Relaxed structures: I4/mmm In(101) on P6/mmm ThIr5(0001)

7 cells of In(101) on 3 of ThIr5(0001), with [12-1] along [1-100]; the film is strained by +4.5% and +3.9% in the plane and −7.1% along its normal. The learned potential PET-MAD placed the film on the substrate, for up to three pairs of terminations. DFT then relaxed up to 6 Å on each side of the interface, with the rest of the substrate held and the rest of the film rigid, and the same atoms of each slab alone.

The interface (In35Ir45Th9), relaxed in r2SCAN+rVV10:
89
Lattice="0 9.1471 0 -7.9216 -4.5735 0 0 0 35.84" pbc="T T F"
Ir -5.217 -2.668 6.5
Ir -7.86 -1.907 6.5
Ir -7.858 1.905 6.5
Ir -2.576 1.905 6.5
Ir -5.219 2.666 6.5
Ir -2.579 7.24 6.5
Th -5.274 -0.004 6.875
Th -7.914 4.569 6.875
Th -2.633 4.569 6.875
Ir -2.802 -0.001 8.612
Ir -5.443 4.572 8.612
Ir -0.162 4.572 8.612
Ir -6.463 -2.101 8.766
Ir -6.463 2.098 8.765
Ir -1.181 2.098 8.765
Ir -3.823 2.472 8.766
Ir -3.822 6.671 8.765
Ir -1.182 7.046 8.766
Ir -7.906 -1.452 10.834
Ir -2.625 -1.452 10.834
Ir -7.907 1.447 10.835
Ir -2.626 1.447 10.835
Ir -5.266 3.121 10.834
Ir -5.267 6.02 10.835
Th -5.259 -0.011 11.117
Th -7.899 4.563 11.117
Th -2.618 4.563 11.117
Ir -6.537 -2.215 13.006
Ir -6.531 2.195 13.025
Ir -1.253 2.202 13.02
Ir -3.89 2.355 13.005
Ir -3.887 6.775 13.007
Ir -1.244 6.938 13.015
Ir -2.707 -0.002 13.129
Ir -5.355 4.563 13.114
Ir -0.074 4.571 13.137
Th -5.261 -0.01 15.077
Th -7.9 4.57 15.089
Th -2.62 4.574 15.092
Ir -5.24 -2.972 15.194
Ir -7.913 -1.607 15.23
Ir -7.89 1.603 15.247
Ir -2.615 1.619 15.238
Ir -5.229 2.943 15.224
Ir -2.597 7.538 15.225
Ir -5.427 4.587 17.213
Ir -6.477 -2.14 17.331
Ir -2.797 -0.006 17.274
Ir -0.174 4.567 17.305
Ir -3.864 6.694 17.329
Ir -6.47 2.113 17.398
Ir -1.197 2.105 17.397
Ir -3.83 2.476 17.413
Ir -1.187 7.052 17.415
In -5.241 -0.056 18.514
In -7.805 4.602 18.546
In -2.607 4.63 18.558
In -2.689 1.403 19.729
In -5.207 3.387 19.682
In -2.762 7.551 19.714
In -7.735 -1.602 19.754
In -7.836 1.404 19.778
In -5.193 -1.384 21.502
In -6.795 5.104 21.551
In -3.472 5.103 21.661
In -5.419 1.597 21.945
In -0.996 7.59 22.049
In -1.705 2.588 22.095
In -4.809 -0.293 24.378
In -1.414 0.36 24.378
In -7.073 2.32 24.378
In -3.678 2.974 24.378
In -0.283 3.627 24.378
In -5.941 5.587 24.378
In -2.546 6.24 24.378
In -7.84 -2.928 26.852
In -4.445 -2.274 26.852
In -6.708 0.339 26.852
In -3.313 0.992 26.852
In -5.577 3.606 26.852
In -2.182 4.259 26.852
In -1.05 7.526 26.852
In -6.343 -1.63 29.45
In -2.948 -0.977 29.45
In -5.212 1.637 29.45
In -1.817 2.29 29.45
In -7.475 4.25 29.45
In -4.08 4.904 29.45
In -0.685 5.557 29.45

The strained slab of I4/mmm In(101) alone (In35), relaxed in r2SCAN+rVV10:
35
Lattice="0 9.1471 0 -7.9216 -4.5735 0 0 0 24" pbc="T T F"
In -7.593 -2.872 6.902
In -4.199 -2.219 6.902
In -6.462 0.395 6.902
In -3.067 1.048 6.901
In -5.33 3.662 6.901
In -1.935 4.315 6.902
In -0.803 7.582 6.901
In -6.26 -1.606 9.47
In -2.865 -0.953 9.47
In -5.128 1.661 9.47
In -1.733 2.314 9.47
In -7.392 4.274 9.47
In -3.997 4.928 9.47
In -0.602 5.581 9.47
In -4.795 -0.359 11.999
In -1.399 0.294 11.999
In -7.058 2.254 11.999
In -3.663 2.908 11.999
In -0.268 3.561 11.999
In -5.926 5.521 11.999
In -2.531 6.174 11.999
In -7.825 -2.994 14.472
In -4.43 -2.341 14.472
In -6.693 0.273 14.472
In -3.299 0.926 14.472
In -5.562 3.54 14.472
In -2.167 4.193 14.472
In -1.035 7.46 14.472
In -6.329 -1.696 17.07
In -2.934 -1.043 17.07
In -5.197 1.571 17.07
In -1.802 2.224 17.07
In -7.46 4.184 17.07
In -4.065 4.837 17.07
In -0.67 5.491 17.07

The interface (In35Ir45Th9), relaxed in r2SCAN+rVV10:
89
Lattice="0 9.1471 0 -7.9216 -4.5735 0 0 0 38.4" pbc="T T F"
Ir -6.631 -2.336 7.614
Ir -3.982 -2.245 7.615
Ir -7.873 0.003 7.614
Ir -2.592 0.002 7.614
Ir -3.99 2.238 7.614
Ir -6.622 2.328 7.615
Ir -1.341 2.328 7.615
Ir -5.233 4.576 7.614
Ir -1.35 6.811 7.614
Ir -2.641 -1.524 9.705
Th -5.275 -0.006 9.725
Ir -7.92 1.521 9.705
Ir -2.639 1.521 9.705
Ir -5.282 3.05 9.705
Ir -0.001 3.05 9.705
Th -7.916 4.567 9.725
Th -2.635 4.567 9.725
Ir -5.28 6.094 9.705
Ir -6.72 -2.49 11.86
Ir -4.078 -2.078 11.863
Ir -7.687 0.003 11.864
Ir -2.406 0.003 11.864
Ir -4.079 2.084 11.86
Ir -6.719 2.495 11.863
Ir -1.438 2.495 11.863
Ir -5.046 4.576 11.864
Ir -1.439 6.657 11.86
Th -5.274 0.009 13.902
Th -2.647 4.561 13.876
Ir -5.358 -3.021 14.047
Th -0.001 0.001 14.015
Ir -2.663 1.53 14.044
Ir -5.285 3.019 14.044
Ir -7.872 -1.602 14.051
Ir -0.069 6.166 14.059
Ir -2.563 7.576 14.058
Ir -4.035 -2.152 16.146
Ir -7.776 0.003 16.129
Ir -2.538 0.007 16.222
Ir -4.022 2.184 16.181
Ir -1.319 2.277 16.189
Ir -6.648 2.379 16.241
Ir -5.286 4.574 16.174
Ir -6.645 -2.369 16.29
Ir -1.313 6.875 16.267
Th -5.29 0.014 17.825
Th -2.606 4.602 17.759
Th -7.92 -4.569 18.101
Ir -2.665 1.715 18.45
Ir -5.101 3.163 18.427
Ir -0.162 3.165 18.42
Ir -5.058 5.989 18.431
Ir -2.752 7.54 18.449
Ir -0.084 5.933 18.466
In -6.394 -1.963 20.433
In -3.152 0.055 20.522
In -6.349 1.997 20.499
In -1.655 6.325 20.631
In -1.679 2.907 20.686
In -4.469 4.591 20.711
In -0.034 0.037 21.536
In -5.406 -0.087 22.645
In -6.089 -3.14 23.332
In -7.609 2.232 23.334
In -4.353 3.053 23.269
In -0.729 3.754 23.317
In -2.99 6.434 23.285
In -2.293 0.594 23.383
In -4.939 -2.045 25.823
In -7.202 0.569 25.823
In -3.808 1.222 25.823
In -0.413 1.875 25.823
In -6.071 3.835 25.823
In -2.676 4.489 25.823
In -1.544 7.755 25.823
In -6.838 -1.413 28.296
In -3.443 -0.759 28.296
In -5.707 1.854 28.296
In -2.312 2.507 28.296
In -4.575 5.121 28.296
In -1.18 5.774 28.296
In -0.048 9.041 28.296
In -6.473 -3.382 30.894
In -5.342 -0.115 30.894
In -1.947 0.538 30.894
In -7.605 2.498 30.894
In -4.21 3.152 30.894
In -0.815 3.805 30.894
In -3.078 6.419 30.894
